Relaxed surfaces of Tl2AlSe2Br (I-4m2)

Miller indices refer to the conventional cell with roughly a = 3.9 Å, c = 20.8 Å. A slab's termination, or an adsorbate's site, needn't be the most stable one. Unless it was free, the lattice is the bulk crystal's, which may come from another functional.

A (001) slab (2 Al, 2 Br, 4 Se and 4 Tl atoms), relaxed in r2SCAN+rVV10 with the first 6 atoms held:
12
Lattice="5.3996 0 0 0 5.3996 0 0 0 25.3191" pbc="T T F"
Tl 0 0 11.208
Tl 2.7 2.7 11.208
Se 2.7 0 13.215
Se 0 2.7 13.215
Al 4.05 1.35 14.663
Al 1.35 4.05 14.663
Tl 0 0 7.532
Br 2.7 0 9.139
Br 0 2.7 9.156
Se 0 0 16.133
Se 2.7 2.7 16.136
Tl 0 2.7 17.8
